Relaxed structures from a DFT study of an O vacancy in a stack of amorphous Al2O3 between TaN(001) electrodes

They can include metastable forms and reference structures, such as a clean host or a free molecule. Learned potentials proposed many of the starting structures, and made any amorphous part.

A periodic cell (Al74N65O110Ta65), relaxed in r2SCAN:
314
Lattice="11.2093 0 0 0 11.2093 0 0.1236 -0.2526 26.5632" pbc="T T T"
N 6.252 4.538 0.02
N 9.622 9.677 0.039
N 7.128 0.236 0.11
Ta 1.991 1.439 0.144
Ta 6.537 2.334 0.074
Ta 10.877 3.071 0.098
N 1.864 3.63 0.058
Ta 4.107 4.021 0.118
Ta 8.367 5.054 0.095
Ta 5.853 6.702 0.118
Ta 5.018 10.963 0.138
Ta 9.313 0.644 0.19
Ta 1.485 5.806 0.175
Ta 10.071 7.493 0.172
Ta 3.198 8.209 0.178
Ta 0.527 10.26 0.185
Ta 8.79 2.936 1.994
Ta 10.331 5.447 2.026
N 7.655 9.236 2.05
Ta 4.585 2.056 2.06
Ta 7.874 7.061 2.11
N 2.59 1.504 2.17
Ta 1.739 3.457 2.227
Ta 6.024 4.404 2.225
Ta 3.406 6.277 2.156
Ta 1.063 7.748 2.236
N 3.209 8.548 2.247
Ta 5.426 8.865 2.188
N 0.581 9.725 2.216
Ta 9.687 9.911 2.19
Ta 2.463 10.648 2.228
N 4.707 10.99 2.184
Ta 6.947 0.133 2.336
N 9.049 0.802 2.324
Ta 0.011 1.171 2.345
N 6.761 2.328 2.267
N 10.85 3.317 2.329
N 1.319 5.535 2.325
N 5.633 6.631 2.258
N 10.018 7.642 2.338
N 3.827 4.131 2.394
N 8.173 4.948 2.368
Ta 7.308 9.351 4.193
Ta 2.086 1.473 4.285
N 8.652 2.781 4.279
N 10.496 5.395 4.267
Ta 2.962 8.315 4.34
Ta 0.424 10.316 4.291
Ta 4.924 11.05 4.335
N 4.31 1.866 4.356
Ta 6.485 2.462 4.434
N 6.166 4.689 4.418
Ta 1.427 5.927 4.445
N 3.621 6.197 4.402
Ta 5.74 6.872 4.36
N 7.847 7.146 4.393
N 2.66 10.551 4.446
Ta 9.201 0.622 4.483
N 1.803 3.661 4.54
Ta 4.083 3.987 4.531
Ta 9.982 7.44 4.54
N 0.812 8.117 4.461
N 5.14 8.937 4.472
N 9.515 9.636 4.461
N 7.032 0.301 4.592
Ta 10.749 3.327 4.584
Ta 8.343 4.952 4.593
N 11.228 1.211 4.691
N 7.396 9.272 6.302
N 2.336 1.48 6.529
Ta 8.694 2.962 6.506
Ta 10.292 5.395 6.545
N 5.595 6.67 6.507
N 3.245 8.519 6.462
N 0.427 10.064 6.535
N 9.183 0.767 6.647
N 6.647 2.237 6.565
N 3.859 4.266 6.632
Ta 6.05 4.4 6.645
N 1.234 5.67 6.556
Ta 3.313 6.372 6.591
Ta 1.05 7.931 6.647
N 4.794 11.07 6.616
Ta 4.439 2.088 6.663
N 10.86 3.218 6.689
Ta 7.84 7.213 6.682
N 10.058 7.611 6.728
Ta 9.443 9.749 6.747
Ta 7.017 0.134 6.828
Ta 1.802 3.579 6.846
N 8.12 5.021 6.793
Ta 5.355 8.911 6.765
Ta 2.57 10.537 6.821
Ta 0.207 1.05 6.9
Ta 5.735 6.852 8.606
Ta 6.437 2.438 8.701
Ta 1.422 5.839 8.658
Ta 3.065 8.544 8.667
Ta 9.002 0.597 8.76
Ta 2.149 1.695 8.845
Ta 10.974 3.296 8.77
Ta 3.871 4.179 8.763
Ta 8.087 5.301 8.833
N 3.55 6.365 8.775
Ta 9.666 7.647 8.816
Ta 7.346 9.381 8.833
Ta 0.512 10.282 8.751
Ta 4.927 11.025 8.848
N 4.321 2.001 8.927
N 8.661 2.878 8.873
N 6.03 4.633 8.852
N 10.383 5.441 8.917
N 0.886 8.022 8.958
N 5.177 8.895 9.03
N 9.589 9.766 9.024
N 6.944 0.334 9.077
N 1.795 3.792 9.139
N 2.667 10.712 9.119
N 11.153 1.147 9.179
N 7.508 7.209 9.683
O 6.694 2.657 10.816
Al 8.612 2.957 10.846
O 10.594 3.246 10.894
O 8.58 4.867 10.893
O 1.132 5.944 10.886
O 10.195 7.403 10.885
Al 0.837 7.966 10.88
O 9.217 0.935 10.98
O 1.762 1.547 11.031
O 3.967 4.508 10.958
Al 10.435 5.44 10.966
O 2.857 8.574 11.003
O 7.443 9.566 10.973
Al 2.703 10.504 11.017
O 4.577 10.945 10.999
Al 11.104 1.457 11.092
O 0.787 9.966 11.078
Al 7.068 7.893 11.266
Al 5.371 3.581 11.574
Al 2.505 5.146 11.771
Al 8.455 10.711 11.802
O 5.56 7.95 12.25
Al 5.381 0.609 12.284
Al 3.828 7.885 12.318
O 4.438 2.177 12.365
Al 2.625 1.856 12.546
O 6.342 4.616 12.632
O 2.664 -0.073 12.725
O 7.172 0.512 12.66
O 8.667 3.132 12.683
O 7.927 7.147 12.654
O 0.501 8.043 12.72
O 9.592 9.588 12.67
O 11.1 0.653 12.831
O 2.064 3.785 12.812
Al 8.369 4.987 12.756
O 10.067 5.722 12.767
Al 9.782 7.588 12.767
Al 0.139 9.997 12.816
O 2.822 6.535 12.864
Al 7.865 1.903 13.542
Al 6.519 7.642 13.749
O 3.338 8.727 13.855
O 4.957 0.119 14.038
Al 1.763 7.767 13.961
Al 3.396 10.468 14.164
O 1.846 1.803 14.275
Al 10.867 1.402 14.394
O 6.487 2.586 14.422
Al 1.489 3.556 14.43
Al 6.307 4.525 14.376
O 5.629 6.352 14.493
O 9.038 1.088 14.639
O 8.014 4.997 14.583
O 0.887 9.488 14.587
O 10.948 3.208 14.786
O 9.629 7.758 14.758
Al 5.6 1.291 15.214
O 1.177 6.59 15.265
Al 8.097 8.363 15.529
O 2.782 11.04 15.715
Al 10.728 6.936 15.803
O 11.27 0.589 15.94
O 2.375 3.597 15.922
Al 2.62 1.655 15.978
Al 8.518 0.226 16.094
O 4.35 2.143 16.082
O 3.772 5.642 16.116
Al 1.179 10.379 16.086
Al 10.068 3.834 16.166
O 6.002 4.606 16.239
Al 5.373 6.369 16.24
O 6.742 0.432 16.284
Al 7.867 5.16 16.388
O 9.819 5.552 16.498
O 7.369 6.929 16.535
Al 4.092 3.924 16.577
O 8.622 9.738 16.627
O 8.431 3.467 16.676
Al 2.312 6.281 16.721
O 2.54 7.866 17.321
O 9.273 1.105 17.444
O 10.934 7.463 17.483
O 1.794 1.486 17.552
Al 11.156 1.491 17.561
O 10.977 3.3 17.572
O 5.288 7.083 17.849
O 0.829 9.893 17.752
Al 6.1 0.311 18.016
Al 8.153 2.363 18.001
O 6.439 2.088 18.223
O 1.836 5.38 18.178
O 4.862 10.379 18.25
O 4.13 3.91 18.312
Al 1.153 8.183 18.265
Al 9.671 6.553 18.405
O 8.083 5.537 18.52
Al 6.993 7.098 18.461
Al 8.642 9.684 18.478
O 8.544 7.939 18.615
Al 0.519 4.388 18.761
O 7.428 10.887 19.042
O 11.172 1.112 19.339
Al 2.372 1.564 19.251
Al 5.317 2.986 19.342
O 4.152 1.533 19.417
O 10.072 9.84 19.41
Al 0.481 10.577 19.401
O 8.795 2.915 19.547
O 1.698 3.261 19.548
Al 4.559 7.503 19.458
Al 3.035 4.686 19.573
O 10.641 5.584 19.55
O 2.256 10.993 19.624
Al 3.949 10.418 19.703
O 6.266 7.79 19.945
O 6.261 4.378 19.985
Al 7.977 4.467 19.999
O 1.121 7.789 19.974
O 4.055 6 20.157
O 3.532 8.739 20.218
Al 9.905 1.814 20.508
Al 7.37 0.087 20.909
O 6.364 1.795 20.948
O 4.098 3.557 20.879
O 9.149 0.388 21.125
O 1.696 5.119 21.084
Al 0.226 6.539 21.14
O 4.709 -0.189 21.207
Al 9.788 9.682 21.204
O 0.556 10.092 21.169
O 2.353 1.617 21.299
Al 4.358 1.668 21.273
O 10.829 3.05 21.334
Al 5.132 5.01 21.338
Al 2.018 8.68 21.334
O 7.886 9.471 21.262
Al 1.421 3.268 21.391
O 10.208 7.857 21.506
O 8.435 4.999 21.558
Al 6.818 8.031 21.677
Al 1.634 0.113 21.941
O 5.966 6.419 22.034
Al 9.655 4.019 22.449
O 1.52 7.365 22.503
O 10.878 5.379 22.608
O 2.664 10.033 22.581
O 6.873 0.073 22.728
O 8.526 2.611 22.693
O 5.418 8.718 22.697
Al 6.646 2.314 22.771
Al 5.228 10.472 22.823
O 6.12 4.133 22.863
Al 2.015 5.363 22.928
O 7.988 7.306 22.894
O 0.431 0.839 22.984
O 4.817 1.818 22.968
O 1.777 3.53 23.101
O 3.807 5.613 23.054
Al 7.379 5.624 23.071
O 9.77 9.76 23.13
Al 9.564 7.916 23.161
Al 4.736 7.221 23.478
Al 8.175 10.542 23.666
Al 1.011 2.203 24.065
Al 4.907 4.572 24.211
O 8.773 4.904 24.173
Al 10.876 10.944 24.163
O 10.648 3.111 24.34
Al 10.661 5.36 24.443
Al 1.247 7.693 24.434
O 4.538 10.838 24.424
O 9.196 0.528 24.487
Al 8.798 2.345 24.47
O 5.837 6.196 24.527
O 10.539 7.275 24.474
O 3.236 8.12 24.468
O 0.963 9.624 24.521
Al 2.86 9.999 24.479
O 2.482 1.262 24.55
Al 4.217 1.651 24.596
O 6.945 2.115 24.562
O 1.376 5.809 24.552
O 7.553 9.287 24.61
N 0.184 0.754 25.733
N 10.673 5.064 26.313
N 8.825 2.586 26.351
N 8.09 6.946 26.437
N 4.444 1.551 26.459
N 3.782 5.892 26.541
N 1.168 7.762 26.464
N 5.387 8.557 26.499
Ta 7.501 9.014 26.514
N 2.862 10.244 26.456

A periodic cell (Al74N65O110Ta65), relaxed in r2SCAN:
314
Lattice="11.2093 0 0 0 11.2093 0 0.1236 -0.2526 26.5632" pbc="T T T"
Ta 6.522 2.264 0.045
N 6.245 4.51 0.038
N 9.616 9.649 0.042
N 7.115 0.191 0.121
Ta 1.961 1.439 0.132
Ta 10.862 3.04 0.076
N 1.84 3.622 0.076
Ta 4.103 4.025 0.109
Ta 8.351 5.048 0.063
Ta 5.808 6.685 0.106
Ta 4.989 11.044 0.107
Ta 9.295 0.61 0.179
Ta 1.444 5.779 0.168
Ta 10.048 7.465 0.168
Ta 3.214 8.196 0.168
Ta 0.516 10.235 0.189
Ta 8.796 2.932 1.978
Ta 10.364 5.436 2.01
N 7.609 9.275 1.995
Ta 4.585 2.024 2.059
Ta 7.811 7.088 2.111
N 2.582 1.49 2.156
Ta 1.732 3.444 2.242
Ta 6.01 4.378 2.221
Ta 3.394 6.264 2.159
Ta 1.051 7.728 2.246
N 3.189 8.534 2.242
Ta 5.423 8.802 2.2
N 0.572 9.707 2.227
Ta 9.674 9.892 2.189
Ta 2.45 10.637 2.215
N 4.728 10.941 2.161
Ta 6.944 0.155 2.349
N 9.049 0.796 2.324
Ta 11.205 1.161 2.345
N 6.77 2.341 2.256
N 10.846 3.302 2.343
N 1.332 5.52 2.344
N 5.61 6.573 2.251
N 9.988 7.609 2.344
N 3.825 4.106 2.397
N 8.187 4.973 2.361
Ta 7.302 9.337 4.176
Ta 2.08 1.451 4.28
N 4.304 1.848 4.329
N 8.653 2.764 4.295
N 10.495 5.392 4.259
Ta 5.726 6.849 4.339
Ta 2.96 8.314 4.34
Ta 0.421 10.306 4.295
Ta 4.93 11.043 4.337
Ta 6.489 2.419 4.446
N 6.161 4.647 4.418
N 3.616 6.18 4.405
N 7.836 7.129 4.399
N 2.659 10.533 4.439
Ta 9.198 0.6 4.487
N 1.794 3.649 4.544
Ta 1.426 5.921 4.467
Ta 9.98 7.432 4.545
N 0.807 8.109 4.465
N 5.136 8.915 4.476
N 9.511 9.619 4.459
N 7.043 0.281 4.607
Ta 10.744 3.327 4.592
Ta 4.062 3.964 4.553
Ta 8.346 4.938 4.591
N 11.218 1.205 4.698
N 7.382 9.253 6.253
N 2.338 1.455 6.522
Ta 8.659 2.94 6.535
Ta 10.29 5.394 6.532
N 5.605 6.66 6.508
N 3.243 8.511 6.469
N 0.426 10.069 6.548
Ta 4.43 2.081 6.624
N 6.627 2.199 6.58
N 1.231 5.661 6.582
Ta 3.317 6.368 6.59
Ta 1.051 7.931 6.648
N 4.804 11.064 6.611
N 9.189 0.745 6.662
N 10.838 3.21 6.69
N 3.864 4.263 6.661
Ta 6.059 4.395 6.653
Ta 7.835 7.218 6.689
N 10.059 7.601 6.736
Ta 9.424 9.729 6.75
Ta 7.028 0.094 6.845
Ta 1.797 3.557 6.846
N 8.126 5.029 6.788
Ta 5.356 8.903 6.763
Ta 2.585 10.524 6.841
Ta 0.217 1.048 6.921
Ta 5.747 6.866 8.609
Ta 6.425 2.501 8.714
Ta 1.443 5.844 8.673
Ta 3.091 8.538 8.693
Ta 9.006 0.594 8.784
Ta 10.943 3.293 8.768
Ta 3.854 4.197 8.794
N 6.022 4.669 8.847
Ta 8.096 5.304 8.839
N 3.56 6.37 8.769
Ta 9.683 7.65 8.836
Ta 0.555 10.279 8.782
Ta 2.148 1.714 8.893
N 4.327 2.014 8.889
N 8.639 2.896 8.879
N 10.383 5.438 8.899
Ta 7.363 9.375 8.88
Ta 4.956 11.014 8.861
N 0.914 8.016 8.954
N 5.199 8.902 9.028
N 9.624 9.773 9.012
N 6.955 0.36 9.071
N 1.764 3.799 9.103
N 2.702 10.728 9.132
N 11.153 1.155 9.188
N 7.539 7.21 9.678
O 6.63 2.735 10.809
Al 8.545 2.992 10.87
O 10.552 3.303 10.876
O 8.536 4.892 10.899
O 1.166 5.929 10.876
O 10.235 7.386 10.868
Al 0.882 7.934 10.898
O 9.202 0.961 10.972
O 1.724 1.719 11.034
O 3.907 4.485 10.961
Al 10.463 5.41 10.959
O 2.964 8.542 10.986
O 7.539 9.538 10.956
O 0.858 9.924 11.043
Al 2.798 10.438 11.03
O 4.64 10.949 10.969
Al 11.099 1.523 11.113
Al 7.203 7.855 11.305
Al 5.291 3.578 11.664
Al 8.5 10.694 11.826
Al 2.493 5.151 11.879
O 5.689 8.021 12.195
Al 5.364 0.612 12.31
O 4.403 2.173 12.404
Al 3.968 7.861 12.369
O 2.695 0.024 12.642
O 7.174 0.486 12.595
Al 2.542 1.953 12.614
O 9.65 9.557 12.645
O 11.103 0.649 12.746
O 8.573 3.15 12.685
O 10.141 5.682 12.722
O 8.012 7.089 12.692
O 0.56 8.026 12.715
O 6.135 4.595 12.808
Al 8.434 5.066 12.784
Al 9.897 7.55 12.847
Al 0.176 10.022 12.768
O 2.009 3.826 12.94
O 2.868 6.572 12.87
Al 7.991 1.77 13.526
O 3.374 8.849 13.726
Al 6.621 7.886 13.802
Al 1.863 7.903 13.943
O 4.964 0.071 14.019
Al 3.331 10.542 14.121
O 1.737 1.759 14.297
Al 11.032 1.303 14.393
Al 6.513 4.142 14.418
O 0.987 9.696 14.426
O 6.63 2.369 14.478
O 9.111 0.877 14.551
Al 1.259 3.861 14.604
O 8.051 5.003 14.555
O 5.375 7.054 14.576
O 10.82 3.01 14.779
O 9.887 7.602 14.776
Al 5.638 1.139 15.258
O 1.533 7.193 15.51
Al 8.366 8.271 15.527
O 2.821 11.039 15.732
Al 11.023 6.567 15.752
Al 2.634 1.684 15.928
O 2.45 3.517 15.888
O 11.243 0.479 15.99
O 4.415 2.096 16.044
Al 8.599 0.146 16.064
Al 10.191 4.008 16.084
O 6.022 4.641 16.071
O 3.816 5.619 16.116
Al 1.211 10.355 16.073
Al 5.399 6.437 16.151
O 6.792 0.276 16.297
Al 7.883 5.205 16.388
Al 4.111 3.903 16.52
O 7.404 6.959 16.477
O 8.476 3.506 16.604
O 8.787 9.681 16.629
O 9.651 5.646 16.669
Al 2.466 6.355 16.822
O 9.264 1.096 17.415
O 1.791 1.48 17.512
Al 11.14 1.516 17.503
O 11.142 7.266 17.509
O 10.956 3.309 17.559
O 0.968 9.757 17.744
O 5.36 7.002 17.813
Al 8.197 2.404 17.912
O 2.886 7.686 17.909
Al 6.172 0.229 18.019
O 6.494 2.023 18.188
O 1.91 5.317 18.174
O 4.208 3.856 18.265
Al 9.696 6.499 18.329
O 4.877 10.372 18.315
Al 1.239 8.08 18.362
Al 8.703 9.636 18.443
Al 6.988 7.107 18.494
O 8.015 5.543 18.569
O 8.588 7.903 18.617
Al 0.54 4.386 18.705
O 7.472 10.801 19.067
Al 2.378 1.571 19.191
Al 4.343 7.521 19.229
O 11.18 1.077 19.281
Al 5.37 2.915 19.303
Al 0.522 10.547 19.345
O 4.145 1.543 19.429
O 10.114 9.813 19.394
O 8.796 2.901 19.517
O 1.706 3.254 19.54
Al 3.09 4.64 19.49
O 2.259 -0.186 19.648
O 10.632 5.529 19.551
Al 3.946 10.404 19.757
O 6.188 7.845 19.92
O 6.254 4.313 20.006
Al 7.968 4.451 19.982
O 4.042 5.999 20.093
O 1.112 7.73 20.063
O 3.513 8.753 20.311
Al 9.928 1.785 20.422
Al 7.392 0.102 20.891
O 6.363 1.78 20.927
O 4.049 3.584 20.885
O 9.171 0.386 21.125
O 1.637 5.131 21.12
Al 0.189 6.466 21.089
O 0.566 10.065 21.143
Al 9.846 9.643 21.185
O 4.646 -0.151 21.259
O 2.348 1.632 21.334
Al 4.301 1.702 21.273
O 10.832 2.996 21.33
Al 5.11 5.037 21.25
Al 1.436 3.287 21.369
Al 2.013 8.639 21.377
O 7.898 9.496 21.399
O 10.194 7.807 21.488
O 8.413 4.957 21.563
Al 6.766 8.027 21.636
Al 1.637 0.098 21.891
O 5.93 6.411 22.036
Al 9.651 3.963 22.384
O 10.809 5.346 22.627
O 1.513 7.355 22.583
O 2.625 10.026 22.623
O 6.848 0.12 22.727
O 8.509 2.602 22.721
O 5.415 8.729 22.728
Al 6.63 2.299 22.759
Al 5.221 10.484 22.828
O 6.123 4.128 22.881
Al 1.99 5.383 22.927
O 7.961 7.281 22.881
O 0.439 0.796 22.981
O 4.795 1.867 22.965
Al 7.372 5.591 23.048
O 1.756 3.541 23.1
O 3.773 5.627 23.078
Al 9.556 7.858 23.129
O 9.827 9.705 23.12
Al 4.731 7.211 23.45
Al 8.195 10.479 23.504
Al 0.999 2.196 23.994
Al 10.87 10.908 24.146
Al 4.88 4.572 24.169
O 8.727 4.906 24.25
O 10.641 3.048 24.38
Al 10.611 5.337 24.436
Al 1.224 7.672 24.442
O 4.513 10.865 24.431
O 9.172 0.467 24.458
Al 8.785 2.285 24.466
O 5.792 6.199 24.549
O 10.504 7.251 24.493
O 3.239 8.119 24.509
Al 2.842 9.977 24.472
O 2.448 1.291 24.573
Al 4.181 1.669 24.572
O 6.919 2.091 24.575
O 1.34 5.783 24.575
O 7.571 9.307 24.582
O 0.949 9.595 24.562
N 0.154 0.695 25.751
N 10.655 5.025 26.311
N 4.4 1.597 26.445
N 8.801 2.549 26.355
N 8.054 6.93 26.43
Ta 7.504 8.973 26.444
N 3.744 5.868 26.546
N 1.162 7.739 26.487
N 5.403 8.593 26.52
N 2.848 10.247 26.466

A periodic cell (Al74N65O110Ta65), relaxed in r2SCAN:
314
Lattice="11.2093 0 0 0 11.2093 0 0.1236 -0.2526 26.5632" pbc="T T T"
Ta 6.511 2.279 0.048
N 6.235 4.522 0.025
N 9.603 9.655 0.039
N 7.107 0.203 0.122
Ta 1.954 1.448 0.127
Ta 10.849 3.053 0.076
N 1.829 3.633 0.067
Ta 4.091 4.031 0.103
Ta 8.341 5.056 0.063
Ta 5.802 6.696 0.109
Ta 4.983 11.052 0.109
Ta 9.287 0.617 0.18
Ta 1.44 5.793 0.171
Ta 10.04 7.477 0.172
Ta 3.204 8.205 0.169
Ta 0.504 10.249 0.184
Ta 4.571 2.036 2.05
Ta 8.78 2.947 1.978
Ta 10.343 5.442 2.016
N 7.597 9.285 2.01
N 2.569 1.5 2.147
Ta 7.806 7.099 2.111
Ta 1.728 3.457 2.232
Ta 6.001 4.392 2.21
Ta 3.383 6.274 2.158
N 5.598 6.59 2.25
Ta 1.031 7.743 2.239
N 3.174 8.545 2.238
Ta 5.408 8.821 2.207
N 0.556 9.723 2.221
Ta 9.657 9.901 2.189
Ta 2.436 10.648 2.214
N 4.713 10.954 2.165
Ta 6.928 0.167 2.35
N 9.035 0.804 2.32
Ta 11.194 1.173 2.338
N 6.754 2.35 2.256
N 10.841 3.31 2.336
N 1.315 5.531 2.338
N 9.973 7.62 2.347
N 3.819 4.122 2.391
N 8.168 4.986 2.365
Ta 7.278 9.338 4.189
Ta 2.071 1.467 4.27
N 4.282 1.859 4.309
N 8.617 2.781 4.26
N 10.47 5.381 4.266
Ta 5.715 6.867 4.333
Ta 2.935 8.324 4.335
Ta 0.397 10.321 4.291
Ta 4.911 11.058 4.346
Ta 6.46 2.426 4.444
N 6.127 4.658 4.424
N 3.602 6.197 4.397
N 7.829 7.139 4.406
N 2.637 10.548 4.433
Ta 9.176 0.637 4.487
N 1.783 3.666 4.537
Ta 4.029 3.969 4.549
Ta 1.402 5.932 4.454
N 0.785 8.127 4.454
N 5.109 8.931 4.477
N 9.487 9.648 4.463
N 7.024 0.292 4.606
Ta 10.71 3.309 4.593
Ta 8.314 4.938 4.593
Ta 9.969 7.435 4.556
N 11.213 1.212 4.695
N 7.363 9.269 6.283
N 2.323 1.467 6.511
Ta 8.681 2.955 6.491
Ta 10.279 5.457 6.539
N 5.589 6.699 6.518
N 3.221 8.526 6.455
N 0.409 10.101 6.546
Ta 4.42 2.101 6.603
N 6.629 2.245 6.597
N 1.224 5.674 6.572
Ta 3.302 6.393 6.575
Ta 1.027 7.951 6.641
N 4.785 11.095 6.606
N 9.179 0.784 6.66
N 10.852 3.277 6.694
N 3.875 4.301 6.652
Ta 6.057 4.419 6.671
Ta 7.821 7.231 6.705
N 10.03 7.654 6.743
Ta 7.023 0.134 6.838
Ta 1.814 3.575 6.834
N 8.131 5.033 6.797
Ta 5.323 8.947 6.76
Ta 9.408 9.775 6.754
Ta 2.562 10.539 6.83
Ta 0.196 1.102 6.918
Ta 5.729 6.862 8.619
Ta 6.379 2.558 8.72
Ta 1.434 5.856 8.663
N 3.54 6.381 8.75
Ta 3.038 8.535 8.709
Ta 8.976 0.604 8.78
Ta 10.922 3.278 8.772
Ta 3.808 4.215 8.791
Ta 8.095 5.313 8.84
Ta 9.68 7.679 8.845
Ta 0.53 10.298 8.785
Ta 4.934 10.975 8.85
Ta 2.145 1.704 8.886
N 4.315 2.027 8.874
N 8.615 2.909 8.889
N 5.999 4.695 8.864
N 10.379 5.454 8.908
N 0.837 8.026 8.897
Ta 7.345 9.362 8.866
N 5.17 8.877 9.023
N 9.588 9.787 9.023
N 6.915 0.373 9.061
N 1.721 3.796 9.09
N 2.685 10.746 9.113
N 11.129 1.16 9.184
N 7.513 7.197 9.692
O 6.605 2.794 10.844
O 2.764 8.523 10.845
Al 8.533 3.019 10.865
O 10.532 3.289 10.881
O 3.85 4.455 10.932
O 8.565 4.921 10.937
Al 10.507 5.46 10.93
O 1.192 5.95 10.873
O 10.255 7.403 10.868
Al 0.958 7.98 10.863
O 9.188 0.959 10.985
O 1.709 1.7 11.025
O 7.504 9.52 10.958
O 0.773 9.996 11
Al 2.797 10.348 11.02
O 4.617 10.894 10.96
Al 11.085 1.512 11.104
Al 7.168 7.838 11.315
Al 5.195 3.54 11.682
Al 8.492 10.676 11.795
Al 2.491 5.161 11.887
Al 5.347 0.552 12.292
O 5.738 7.995 12.337
O 4.358 2.09 12.377
O 2.655 -0.075 12.65
O 7.163 0.461 12.581
Al 2.517 1.903 12.597
O 9.654 9.569 12.646
O 8.544 3.168 12.698
O 10.254 5.704 12.727
O 8.091 7.109 12.682
O 0.588 8.071 12.683
Al 0.187 10.057 12.74
O 11.103 0.672 12.757
Al 8.61 5.051 12.8
Al 9.948 7.593 12.809
O 1.995 3.807 12.915
O 5.74 4.593 12.947
O 2.885 6.5 13.004
Al 4.343 7.423 13.232
Al 7.987 1.745 13.499
Al 6.841 7.904 13.838
Al 1.824 7.945 13.948
O 3.413 8.768 13.919
O 4.963 0.035 14.017
Al 3.337 10.497 14.135
O 1.742 1.762 14.298
Al 11.019 1.305 14.401
Al 6.484 4.104 14.387
O 0.989 9.692 14.43
O 9.11 0.88 14.545
O 6.638 2.342 14.464
O 7.999 5.024 14.483
Al 1.284 3.821 14.577
O 5.45 7.091 14.587
O 10.827 3.014 14.781
O 9.941 7.605 14.783
Al 5.639 1.117 15.244
O 1.541 7.183 15.512
Al 8.466 8.27 15.595
O 2.822 11.047 15.731
Al 11.051 6.552 15.765
Al 2.651 1.687 15.923
O 2.483 3.533 15.867
O 11.241 0.483 15.995
O 4.433 2.095 16.035
Al 8.607 0.166 16.068
Al 10.25 4.032 16.098
O 6.05 4.637 16.059
O 3.864 5.652 16.094
Al 1.213 10.362 16.076
Al 5.466 6.424 16.197
O 6.799 0.27 16.295
Al 7.899 5.192 16.327
O 7.388 6.932 16.434
Al 4.135 3.91 16.505
O 8.506 3.517 16.572
O 8.826 9.708 16.643
O 9.634 5.667 16.661
Al 2.493 6.358 16.816
O 9.27 1.119 17.414
O 1.797 1.502 17.502
Al 11.147 1.527 17.506
O 11.148 7.259 17.517
O 10.968 3.322 17.58
O 0.967 9.752 17.74
O 5.386 7.013 17.835
Al 8.211 2.434 17.903
O 2.902 7.689 17.908
Al 6.178 0.249 18.02
O 6.509 2.044 18.176
O 1.936 5.317 18.165
O 4.232 3.874 18.252
Al 9.7 6.499 18.339
O 4.89 10.379 18.308
Al 1.25 8.078 18.362
Al 8.707 9.657 18.456
O 8.038 5.563 18.613
Al 6.999 7.098 18.553
O 8.584 7.919 18.566
Al 0.562 4.401 18.721
O 7.476 10.817 19.069
Al 2.386 1.574 19.185
Al 4.348 7.528 19.245
O 11.186 1.08 19.278
Al 5.384 2.928 19.305
Al 0.532 10.549 19.346
O 4.155 1.555 19.416
O 10.121 9.813 19.403
O 8.804 2.913 19.514
O 1.722 3.26 19.541
Al 3.11 4.64 19.492
O 2.27 -0.184 19.617
O 10.65 5.54 19.556
Al 3.952 10.409 19.747
O 6.193 7.861 19.944
O 6.263 4.327 20.013
Al 7.979 4.452 20.008
O 4.054 6.003 20.098
O 1.121 7.74 20.063
O 3.518 8.762 20.311
Al 9.934 1.794 20.422
Al 7.393 0.112 20.897
O 6.364 1.791 20.919
O 4.06 3.587 20.876
O 9.175 0.393 21.12
O 1.646 5.133 21.121
Al 0.201 6.477 21.102
O 0.58 10.077 21.144
O 4.654 -0.147 21.247
Al 9.851 9.657 21.194
O 2.352 1.629 21.324
Al 4.307 1.704 21.264
O 10.838 3.002 21.329
Al 5.116 5.04 21.269
Al 1.441 3.288 21.372
Al 2.017 8.652 21.381
O 7.901 9.505 21.4
O 10.197 7.818 21.487
O 8.426 4.958 21.584
Al 6.767 8.038 21.66
Al 1.638 0.11 21.913
O 5.938 6.419 22.042
Al 9.664 3.958 22.414
O 10.82 5.355 22.632
O 1.51 7.365 22.579
O 2.635 10.037 22.625
O 6.846 0.127 22.723
O 8.503 2.602 22.719
O 5.41 8.739 22.732
Al 6.625 2.306 22.76
Al 5.213 10.495 22.828
O 6.117 4.135 22.879
Al 1.989 5.381 22.934
O 7.965 7.292 22.888
O 0.429 0.809 22.981
O 4.792 1.865 22.958
O 1.758 3.539 23.102
O 3.774 5.632 23.074
Al 7.377 5.6 23.056
Al 9.561 7.866 23.13
O 9.824 9.715 23.121
Al 4.722 7.223 23.461
Al 8.187 10.481 23.51
Al 0.989 2.202 24.009
Al 10.862 10.92 24.149
Al 4.881 4.583 24.178
O 8.724 4.919 24.253
O 10.624 3.071 24.353
Al 10.611 5.349 24.443
Al 1.222 7.682 24.444
O 4.513 10.871 24.432
O 9.164 0.472 24.457
Al 8.771 2.286 24.466
O 10.506 7.261 24.493
O 3.235 8.128 24.506
Al 2.84 9.992 24.48
O 2.446 1.288 24.561
Al 4.178 1.678 24.57
O 6.909 2.097 24.571
O 1.342 5.793 24.576
O 5.789 6.21 24.55
O 7.558 9.312 24.586
O 0.945 9.608 24.556
N 0.148 0.72 25.74
N 8.794 2.559 26.348
N 10.649 5.038 26.313
N 4.39 1.601 26.441
N 8.047 6.94 26.432
N 3.739 5.88 26.544
N 1.154 7.751 26.484
N 5.393 8.601 26.527
Ta 7.498 8.986 26.452
N 2.839 10.255 26.464
